Relaxed structures from a DFT study of Cr on Ge's site in Ge (Fd-3m)

They can include metastable forms and reference structures, such as a clean host or a free molecule. Learned potentials proposed many of the starting structures, and made any amorphous part.

A periodic cell (CrGe215, net moment 2 μB), relaxed in HSE06:
216
Lattice="-16.9712 0.0001 0 -0.0001 16.9732 0 0 0 -16.9735" pbc="T T T"
Ge -16.265 0.707 -16.267
Ge -10.605 0.709 -16.265
Ge -4.95 0.708 -16.266
Ge -13.436 3.536 -16.266
Ge -7.781 3.534 -16.265
Ge -2.121 3.536 -16.267
Ge -16.264 6.367 -16.266
Ge -10.607 6.365 -16.266
Ge -4.958 6.357 -16.265
Ge -13.438 9.194 -16.266
Ge -7.779 9.195 -16.267
Ge -2.135 9.18 -16.252
Ge -16.251 12.037 -16.252
Ge -10.607 12.022 -16.267
Ge -4.948 12.023 -16.266
Ge -2.122 14.85 -16.266
Ge -13.427 14.86 -16.265
Ge -7.779 14.851 -16.266
Ge -12.021 2.122 -14.851
Ge -6.364 2.122 -14.851
Ge -0.707 2.122 -14.852
Ge -14.85 4.952 -14.852
Ge -9.193 4.951 -14.851
Ge -3.535 4.95 -14.852
Ge -12.022 7.78 -14.852
Ge -6.365 7.78 -14.852
Ge -9.193 10.609 -14.852
Ge -12.021 13.437 -14.852
Ge -6.364 13.437 -14.852
Ge -14.85 16.267 -14.852
Ge -9.193 16.266 -14.851
Ge -3.535 16.266 -14.852
Ge -0.711 7.773 -14.845
Ge -14.844 10.613 -14.845
Ge -3.542 10.605 -14.845
Ge -0.703 13.444 -14.845
Ge -13.435 0.708 -13.437
Ge -7.778 0.707 -13.437
Ge -2.122 0.708 -13.437
Ge -16.264 3.536 -13.438
Ge -10.607 3.537 -13.437
Ge -4.95 3.536 -13.437
Ge -13.436 6.366 -13.438
Ge -7.778 6.365 -13.437
Ge -2.123 6.357 -13.429
Ge -16.264 9.194 -13.439
Ge -10.607 9.194 -13.438
Ge -4.958 9.193 -13.429
Ge -13.427 12.024 -13.429
Ge -7.779 12.023 -13.437
Ge -2.121 12.023 -13.439
Ge -16.263 14.86 -13.429
Ge -10.607 14.852 -13.437
Ge -4.949 14.851 -13.438
Ge -14.849 2.122 -12.023
Ge -9.193 2.122 -12.023
Ge -3.536 2.122 -12.023
Ge -0.705 4.946 -12.018
Ge -12.022 4.951 -12.023
Ge -6.364 4.951 -12.023
Ge -14.85 7.78 -12.023
Ge -9.193 7.779 -12.023
Ge -3.535 7.78 -12.022
Ge -12.016 10.606 -12.018
Ge -6.369 10.611 -12.018
Ge -0.707 10.608 -12.025
Ge -14.85 13.437 -12.022
Ge -9.192 13.438 -12.023
Ge -3.535 13.437 -12.023
Ge -12.022 16.266 -12.023
Ge -6.364 16.266 -12.023
Ge -0.709 16.271 -12.018
Ge -16.263 0.71 -10.606
Ge -10.607 0.707 -10.608
Ge -4.95 0.707 -10.609
Ge -13.435 3.537 -10.608
Ge -7.779 3.536 -10.608
Ge -2.123 3.534 -10.606
Ge -16.264 6.366 -10.608
Ge -10.607 6.365 -10.609
Ge -4.95 6.365 -10.608
Ge -13.436 9.194 -10.608
Ge -7.781 9.193 -10.606
Ge -2.121 9.195 -10.608
Ge -16.265 12.022 -10.609
Ge -10.605 12.024 -10.606
Ge -4.95 12.023 -10.608
Ge -13.435 14.852 -10.608
Ge -7.778 14.852 -10.608
Ge -2.122 14.851 -10.608
Ge -12.021 2.122 -9.194
Ge -6.364 2.122 -9.194
Ge -0.707 2.122 -9.194
Ge -14.85 4.951 -9.194
Ge -9.193 4.951 -9.194
Ge -3.536 4.951 -9.194
Ge -12.021 7.779 -9.194
Ge -6.364 7.779 -9.194
Ge -0.707 7.78 -9.194
Ge -14.85 10.609 -9.194
Ge -9.193 10.608 -9.194
Ge -3.536 10.609 -9.194
Ge -12.021 13.438 -9.194
Ge -6.364 13.438 -9.194
Ge -0.707 13.437 -9.194
Ge -14.85 16.266 -9.194
Ge -9.193 16.266 -9.194
Ge -3.536 16.266 -9.194
Ge -13.435 0.707 -7.779
Ge -7.778 0.707 -7.779
Ge -2.123 0.709 -7.781
Ge -16.263 3.534 -7.781
Ge -10.607 3.536 -7.779
Ge -4.95 3.537 -7.779
Ge -13.435 6.365 -7.779
Ge -7.778 6.365 -7.779
Ge -2.122 6.365 -7.78
Ge -16.265 9.195 -7.779
Ge -10.605 9.193 -7.781
Ge -4.95 9.194 -7.78
Ge -13.436 12.023 -7.78
Ge -7.781 12.024 -7.781
Ge -2.121 12.022 -7.779
Ge -16.264 14.852 -7.78
Ge -10.607 14.852 -7.779
Ge -4.95 14.852 -7.78
Ge -14.85 2.122 -6.365
Ge -9.193 2.122 -6.365
Ge -3.536 2.122 -6.365
Ge -0.709 4.946 -6.37
Ge -12.021 4.951 -6.365
Ge -6.364 4.951 -6.364
Ge -14.851 7.78 -6.366
Ge -9.192 7.779 -6.365
Ge -3.535 7.78 -6.364
Ge -12.016 10.611 -6.37
Ge -6.369 10.606 -6.37
Ge -0.707 10.608 -6.363
Ge -14.85 13.437 -6.364
Ge -9.193 13.438 -6.365
Ge -3.535 13.437 -6.365
Ge -12.022 16.266 -6.364
Ge -6.364 16.266 -6.365
Ge -0.705 16.271 -6.37
Ge -16.264 0.708 -4.95
Ge -10.607 0.707 -4.951
Ge -4.95 0.707 -4.951
Ge -13.435 3.536 -4.951
Ge -7.778 3.537 -4.951
Ge -2.122 3.536 -4.95
Ge -16.263 6.357 -4.959
Ge -10.607 6.365 -4.951
Ge -13.427 9.193 -4.959
Ge -7.779 9.194 -4.95
Ge -10.607 12.023 -4.95
Ge -4.958 12.024 -4.959
Ge -7.779 14.852 -4.951
Ge -2.123 14.86 -4.959
Ge -4.949 6.366 -4.95
Ge -2.121 9.194 -4.948
Ge -16.264 12.023 -4.949
Ge -13.436 14.851 -4.95
Ge -12.021 2.122 -3.536
Ge -6.364 2.122 -3.536
Ge -0.707 2.122 -3.536
Ge -14.85 4.95 -3.535
Ge -9.192 4.951 -3.536
Ge -3.535 4.951 -3.536
Ge -12.021 7.78 -3.535
Ge -6.364 7.78 -3.536
Ge -0.703 7.773 -3.542
Ge -14.843 10.605 -3.542
Ge -9.193 10.609 -3.536
Ge -3.542 10.612 -3.542
Ge -12.022 13.437 -3.536
Ge -6.365 13.437 -3.536
Ge -0.711 13.444 -3.542
Ge -14.85 16.266 -3.536
Ge -9.193 16.266 -3.536
Ge -3.535 16.267 -3.535
Ge -13.436 0.708 -2.122
Ge -7.78 0.709 -2.123
Ge -2.12 0.707 -2.121
Ge -16.265 3.536 -2.121
Ge -10.605 3.534 -2.123
Ge -4.95 3.536 -2.122
Ge -13.427 6.357 -2.123
Ge -7.779 6.365 -2.122
Ge -2.121 6.367 -2.121
Ge -16.25 9.181 -2.136
Ge -10.607 9.195 -2.121
Ge -4.948 9.194 -2.122
Ge -13.437 12.023 -2.121
Ge -7.778 12.022 -2.121
Ge -2.135 12.037 -2.135
Ge -16.264 14.85 -2.122
Ge -10.607 14.851 -2.122
Ge -4.958 14.86 -2.123
Ge -14.85 2.122 -0.707
Ge -9.193 2.122 -0.707
Ge -3.535 2.122 -0.707
Ge -12.016 4.946 -0.705
Ge -6.369 4.946 -0.709
Ge -0.707 4.952 -0.707
Ge -14.844 7.773 -0.711
Ge -9.193 7.78 -0.707
Ge -3.542 7.773 -0.703
Ge -12.023 10.608 -0.707
Ge -6.362 10.608 -0.707
Cr -0.707 10.608 -0.707
Ge -14.843 13.444 -0.703
Ge -9.193 13.437 -0.707
Ge -3.542 13.444 -0.711
Ge -12.016 16.271 -0.709
Ge -6.369 16.271 -0.705
Ge -0.707 16.264 -0.707

A periodic cell (CrGe215, charge -1, net moment 3 μB), relaxed in HSE06:
216
Lattice="-16.9712 0.0001 0 -0.0001 16.9732 0 0 0 -16.9735" pbc="T T T"
Ge -16.263 0.708 -16.267
Ge -10.59 0.725 -16.262
Ge -4.946 0.703 -16.266
Ge -13.439 3.54 -16.266
Ge -7.796 3.519 -16.262
Ge -2.123 3.536 -16.267
Ge -5.011 6.304 -16.26
Ge -16.274 6.378 -16.267
Ge -10.611 6.369 -16.266
Ge -2.22 9.093 -16.337
Ge -13.449 9.204 -16.267
Ge -7.779 9.193 -16.267
Ge -10.607 12.024 -16.267
Ge -4.937 12.013 -16.267
Ge -16.165 12.124 -16.337
Ge -7.774 14.848 -16.266
Ge -2.112 14.839 -16.267
Ge -13.374 14.913 -16.26
Ge -12.022 2.127 -14.851
Ge -6.364 2.117 -14.851
Ge -0.707 2.122 -14.852
Ge -14.858 4.958 -14.857
Ge -9.198 4.951 -14.851
Ge -12.029 7.788 -14.857
Ge -0.755 7.779 -14.872
Ge -9.193 10.608 -14.852
Ge -3.535 10.561 -14.873
Ge -14.85 10.656 -14.873
Ge -6.357 13.429 -14.857
Ge -0.66 13.438 -14.872
Ge -9.188 16.266 -14.851
Ge -3.527 16.259 -14.857
Ge -3.542 4.943 -14.848
Ge -6.372 7.773 -14.848
Ge -12.014 13.444 -14.848
Ge -14.843 16.274 -14.848
Ge -16.28 9.21 -13.485
Ge -2.106 12.008 -13.485
Ge -13.435 0.715 -13.432
Ge -7.774 0.703 -13.434
Ge -2.12 0.705 -13.437
Ge -16.265 3.539 -13.437
Ge -10.611 3.54 -13.434
Ge -4.951 3.529 -13.433
Ge -13.441 6.371 -13.443
Ge -7.786 6.365 -13.433
Ge -2.122 6.354 -13.43
Ge -10.61 9.195 -13.437
Ge -4.96 9.193 -13.431
Ge -13.425 12.024 -13.431
Ge -7.776 12.021 -13.437
Ge -4.944 14.846 -13.443
Ge -16.263 14.863 -13.43
Ge -10.6 14.852 -13.433
Ge -14.867 7.797 -12.051
Ge -3.519 13.42 -12.051
Ge -14.85 2.128 -12.019
Ge -9.193 2.122 -12.025
Ge -3.535 2.115 -12.019
Ge -6.366 4.949 -12.023
Ge -0.712 4.943 -12.016
Ge -12.028 4.957 -12.024
Ge -9.199 7.78 -12.02
Ge -3.539 7.777 -12.025
Ge -12.014 10.613 -12.016
Ge -6.372 10.604 -12.016
Ge -0.707 10.608 -12.04
Ge -14.847 13.44 -12.025
Ge -9.186 13.437 -12.019
Ge -12.02 16.268 -12.023
Ge -6.358 16.26 -12.024
Ge -0.702 16.274 -12.016
Ge -16.262 0.714 -10.602
Ge -10.606 0.709 -10.608
Ge -4.948 0.7 -10.605
Ge -13.438 3.544 -10.605
Ge -7.78 3.535 -10.608
Ge -2.123 3.529 -10.602
Ge -16.267 6.375 -10.62
Ge -10.614 6.368 -10.606
Ge -4.951 6.364 -10.607
Ge -13.446 9.197 -10.62
Ge -7.785 9.192 -10.602
Ge -2.12 9.196 -10.617
Ge -16.266 12.021 -10.617
Ge -10.6 12.025 -10.602
Ge -4.94 12.02 -10.62
Ge -7.771 14.849 -10.605
Ge -2.119 14.842 -10.62
Ge -13.434 14.853 -10.607
Ge -12.022 2.125 -9.195
Ge -6.364 2.119 -9.195
Ge -0.707 2.122 -9.187
Ge -3.537 4.95 -9.192
Ge -14.854 4.963 -9.198
Ge -9.196 4.951 -9.195
Ge -12.033 7.784 -9.198
Ge -6.365 7.779 -9.192
Ge -0.708 7.784 -9.196
Ge -14.854 10.609 -9.196
Ge -9.193 10.608 -9.187
Ge -3.532 10.608 -9.196
Ge -12.02 13.438 -9.192
Ge -6.352 13.433 -9.198
Ge -0.706 13.433 -9.196
Ge -14.849 16.267 -9.192
Ge -9.19 16.266 -9.195
Ge -3.531 16.254 -9.198
Ge -13.435 0.71 -7.779
Ge -7.777 0.706 -7.778
Ge -2.12 0.699 -7.782
Ge -16.266 3.545 -7.782
Ge -10.609 3.538 -7.778
Ge -4.951 3.533 -7.779
Ge -13.444 6.374 -7.775
Ge -7.781 6.364 -7.779
Ge -2.123 6.367 -7.78
Ge -16.268 9.198 -7.776
Ge -10.616 9.196 -7.782
Ge -4.948 9.193 -7.78
Ge -13.438 12.024 -7.78
Ge -7.77 12.021 -7.782
Ge -2.117 12.019 -7.776
Ge -16.263 14.85 -7.78
Ge -4.942 14.843 -7.775
Ge -10.604 14.853 -7.779
Ge -14.85 2.13 -6.369
Ge -9.193 2.122 -6.365
Ge -3.535 2.114 -6.369
Ge -6.366 4.949 -6.365
Ge -12.026 4.956 -6.367
Ge -0.709 4.953 -6.364
Ge -14.857 7.786 -6.354
Ge -9.201 7.78 -6.369
Ge -3.533 7.782 -6.362
Ge -12.024 10.611 -6.364
Ge -6.362 10.606 -6.364
Ge -0.707 10.608 -6.351
Ge -14.853 13.435 -6.361
Ge -9.185 13.437 -6.369
Ge -3.529 13.431 -6.354
Ge -12.02 16.268 -6.365
Ge -6.36 16.261 -6.367
Ge -0.705 16.264 -6.364
Ge -16.262 0.713 -4.957
Ge -4.947 0.7 -4.95
Ge -13.439 3.543 -4.95
Ge -2.124 3.531 -4.957
Ge -10.614 6.369 -4.95
Ge -4.951 6.364 -4.952
Ge -7.784 9.192 -4.956
Ge -10.602 12.025 -4.956
Ge -7.771 14.848 -4.95
Ge -13.435 14.853 -4.952
Ge -10.606 0.708 -4.949
Ge -7.78 3.535 -4.949
Ge -16.277 6.37 -4.942
Ge -13.442 9.207 -4.942
Ge -2.124 9.191 -4.936
Ge -16.261 12.026 -4.936
Ge -4.944 12.01 -4.942
Ge -2.108 14.846 -4.942
Ge -12.023 2.128 -3.539
Ge -6.363 2.116 -3.539
Ge -0.707 2.122 -3.538
Ge -3.537 4.944 -3.541
Ge -14.854 4.958 -3.534
Ge -9.198 4.952 -3.539
Ge -12.028 7.784 -3.534
Ge -6.371 7.779 -3.541
Ge -0.7 7.793 -3.513
Ge -14.865 10.601 -3.512
Ge -9.193 10.608 -3.538
Ge -3.522 10.616 -3.512
Ge -12.015 13.438 -3.541
Ge -6.357 13.433 -3.534
Ge -0.715 13.424 -3.513
Ge -14.849 16.273 -3.541
Ge -9.187 16.265 -3.539
Ge -3.531 16.259 -3.534
Ge -13.432 0.713 -2.124
Ge -7.776 0.705 -2.122
Ge -2.118 0.704 -2.121
Ge -16.268 3.539 -2.121
Ge -10.61 3.539 -2.122
Ge -4.953 3.531 -2.124
Ge -13.444 6.373 -2.115
Ge -7.784 6.362 -2.124
Ge -2.135 6.362 -2.125
Ge -16.319 9.247 -2.081
Ge -10.61 9.198 -2.121
Ge -4.953 9.181 -2.125
Ge -13.433 12.036 -2.125
Ge -7.775 12.019 -2.121
Ge -2.067 11.97 -2.081
Ge -4.942 14.844 -2.115
Ge -16.251 14.855 -2.125
Ge -10.601 14.855 -2.124
Ge -14.851 2.124 -0.709
Ge -9.193 2.122 -0.711
Ge -3.535 2.119 -0.709
Ge -6.401 4.914 -0.712
Ge -12.025 4.955 -0.707
Ge -0.712 4.956 -0.708
Ge -3.627 7.688 -0.705
Ge -14.871 7.801 -0.72
Ge -9.195 7.781 -0.709
Ge -12.027 10.613 -0.708
Ge -6.359 10.604 -0.708
Ge -9.19 13.436 -0.709
Ge -3.515 13.416 -0.72
Ge -14.759 13.529 -0.705
Ge -11.984 16.303 -0.712
Ge -6.36 16.262 -0.707
Ge -0.702 16.261 -0.708
Cr -0.707 10.609 -0.529
